Relaxed structures from a DFT study of Cd on Ga's site at the antiphase boundary on (110) in GaAs (F-43m); after sliding sideways from the ideal structure

They can include metastable forms, forms that only their symmetry keeps from distorting, and reference structures, such as a clean host or a free molecule. Many lattices were held, and may come from another functional. Learned potentials proposed many of the starting structures, and made any amorphous part.

A periodic cell with the fault and a point defect at one site (108 As, 1 Cd and 107 Ga atoms, charge -1), relaxed in r2SCAN:
216
Lattice="0 11.3437 0 -12.0318 0 0 0 0 36.1827" pbc="T T T"
As -8.022 4.415 0.949
As -4.01 4.415 0.949
As 0 4.415 0.945
As -8.021 10.087 0.949
As -4.011 10.087 0.949
As 0 10.088 0.949
Ga -10.026 2.997 0.961
Ga -6.016 2.997 0.963
Ga -2.005 2.997 0.962
Ga -10.026 8.67 0.962
Ga -6.016 8.668 0.963
Ga -2.005 8.669 0.962
Ga -8.021 0.162 2.948
Ga -4.011 0.162 2.948
Ga 0 0.163 2.949
Ga -8.022 5.832 2.949
Ga -4.01 5.832 2.949
Ga 0 5.834 2.942
As -10.026 1.58 2.974
As -6.016 1.581 2.974
As -2.006 1.58 2.974
As -10.027 7.252 2.973
As -6.016 7.25 2.974
As -2.005 7.252 2.973
As 0 4.431 4.939
As -8.02 10.105 4.948
As -4.012 10.104 4.948
As 0 10.105 4.949
Ga -10.026 3.02 4.978
Ga -6.016 3.021 4.978
Ga -2.006 3.02 4.978
As -8.022 4.433 4.951
As -4.01 4.433 4.951
Ga -10.026 8.694 4.975
Ga -6.016 8.691 4.976
Ga -2.006 8.694 4.975
As -10.026 1.499 6.94
As -6.016 1.503 6.941
As -2.006 1.499 6.94
As -10.027 7.178 6.938
As -6.016 7.174 6.94
As -2.005 7.178 6.938
Ga -8.02 0.044 7.05
Ga -4.012 0.044 7.05
Ga 0 5.718 7.035
Ga 0 0.042 7.053
Ga -8.024 5.72 7.052
Ga -4.008 5.72 7.052
Ga -8.028 4.219 8.942
Ga -4.005 4.219 8.942
Ga 0 4.215 8.917
Ga -8.019 9.89 8.943
Ga -4.013 9.89 8.943
Ga 0 9.891 8.949
As -10.028 2.759 9.042
As -6.016 2.772 9.039
As -2.004 2.759 9.042
As -10.025 8.434 9.044
As -6.016 8.429 9.047
As -2.007 8.434 9.044
Ga -10.027 1.247 11.027
Ga -2.006 1.247 11.027
Ga -6.016 1.255 11.012
As -8.027 5.49 11.041
As -4.005 5.49 11.041
As 0 5.494 11
Ga -10.029 6.909 11.014
Ga -6.016 6.891 11.01
Ga -2.003 6.909 11.014
As -8.014 11.184 11.03
As -4.018 11.184 11.03
As 0 11.179 11.039
As -10.033 2.674 13.028
As -6.016 2.675 13.023
As -1.998 2.674 13.028
Ga 0 4.12 13.024
As -6.016 8.321 13.003
As -10.012 8.373 12.99
As -2.02 8.373 12.989
Ga -7.999 9.759 13.02
Ga -4.033 9.759 13.019
Ga 0 9.772 13.046
Ga -8.027 4.088 13.055
Ga -4.005 4.088 13.055
As 0 5.586 14.941
Ga -9.997 1.227 15.042
Ga -6.016 1.242 15.037
Ga -2.035 1.227 15.042
As -8.034 5.505 15.049
As -3.998 5.505 15.049
Ga -10.033 6.945 14.996
Ga -6.016 6.901 15.032
Ga -1.998 6.945 14.996
As -8.004 11.147 15.025
As -4.028 11.146 15.024
As 0 11.182 15.044
As -9.945 2.593 17.042
As -2.09 2.591 17.043
As -6.017 2.671 17.041
Ga -8.025 4.053 17.042
Ga -4.009 4.053 17.042
Cd -0.003 4.094 17.041
As -10.029 8.333 17.042
As -6.016 8.325 17.042
As -2.003 8.333 17.042
Ga -8.022 9.743 17.042
Ga -4.01 9.743 17.042
Ga 0 9.756 17.042
Ga -9.997 1.227 19.043
Ga -6.016 1.242 19.045
Ga -2.035 1.226 19.043
As -8.034 5.505 19.035
As -3.998 5.505 19.035
As 0 11.182 19.041
As 0 5.585 19.143
Ga -10.034 6.945 19.087
Ga -6.016 6.901 19.053
Ga -1.998 6.945 19.088
As -8.004 11.147 19.06
As -4.028 11.146 19.061
Ga -8.027 4.087 21.029
Ga -4.005 4.087 21.029
Ga 0 9.771 21.038
As -10.034 2.674 21.056
As -6.016 2.674 21.061
As -1.998 2.674 21.056
Ga 0 4.12 21.06
As -6.016 8.32 21.082
As -10.012 8.372 21.095
As -2.02 8.373 21.095
Ga -7.999 9.758 21.064
Ga -4.033 9.758 21.064
As -8.027 5.488 23.043
As -4.006 5.488 23.043
As 0 11.178 23.044
Ga -10.026 1.246 23.057
Ga -2.006 1.246 23.057
Ga -6.016 1.253 23.07
As 0 5.494 23.084
Ga -10.029 6.908 23.07
Ga -6.016 6.889 23.074
Ga -2.004 6.908 23.07
As -8.015 11.183 23.054
As -4.018 11.182 23.054
As -10.029 2.758 25.042
As -6.016 2.769 25.044
As -2.004 2.758 25.042
As -10.025 8.433 25.04
As -6.016 8.427 25.037
As -2.007 8.433 25.04
Ga -8.027 4.217 25.142
Ga -4.005 4.217 25.141
Ga -8.019 9.889 25.141
Ga -4.014 9.889 25.141
Ga 0 9.889 25.135
Ga 0 4.214 25.167
Ga -8.02 0.043 27.034
Ga -4.012 0.042 27.034
Ga 0 0.041 27.03
Ga -8.023 5.718 27.032
Ga -4.009 5.718 27.032
Ga 0 5.717 27.048
As -10.026 1.497 27.144
As -6.016 1.502 27.143
As -2.006 1.498 27.144
As -10.027 7.176 27.146
As -6.016 7.173 27.144
As -2.005 7.176 27.146
Ga -10.026 3.019 29.106
Ga -6.016 3.02 29.106
Ga -2.006 3.019 29.106
As -8.022 4.432 29.133
As -4.01 4.432 29.133
As 0 4.43 29.144
Ga -10.026 8.693 29.108
Ga -6.016 8.691 29.107
Ga -2.006 8.693 29.108
As -8.02 10.104 29.136
As -4.012 10.104 29.136
As 0 10.104 29.134
Ga -8.021 0.161 31.135
Ga -4.011 0.161 31.135
Ga 0 0.162 31.134
As -10.026 1.579 31.11
As -6.016 1.58 31.11
As -2.006 1.579 31.11
Ga -8.022 5.832 31.134
Ga -4.01 5.832 31.134
Ga 0 5.833 31.139
As -6.016 7.25 31.11
As -10.026 7.252 31.11
As -2.005 7.251 31.11
Ga -10.026 2.997 33.121
Ga -6.016 2.997 33.121
Ga -2.006 2.997 33.121
As -8.021 4.415 33.134
As -4.011 4.415 33.134
As 0 4.415 33.136
Ga -10.026 8.67 33.121
Ga -6.016 8.667 33.121
Ga -2.006 8.67 33.121
As -8.02 10.087 33.135
As -4.011 10.087 33.135
As 0 10.088 33.134
Ga -8.021 0.16 35.133
Ga -4.011 0.16 35.133
Ga 0 0.161 35.132
As -10.026 1.58 35.133
As -6.016 1.58 35.133
As -2.006 1.58 35.133
Ga -8.022 5.832 35.133
Ga -4.01 5.833 35.133
Ga 0 5.833 35.132
As -10.026 7.253 35.133
As -6.016 7.251 35.133
As -2.005 7.253 35.133
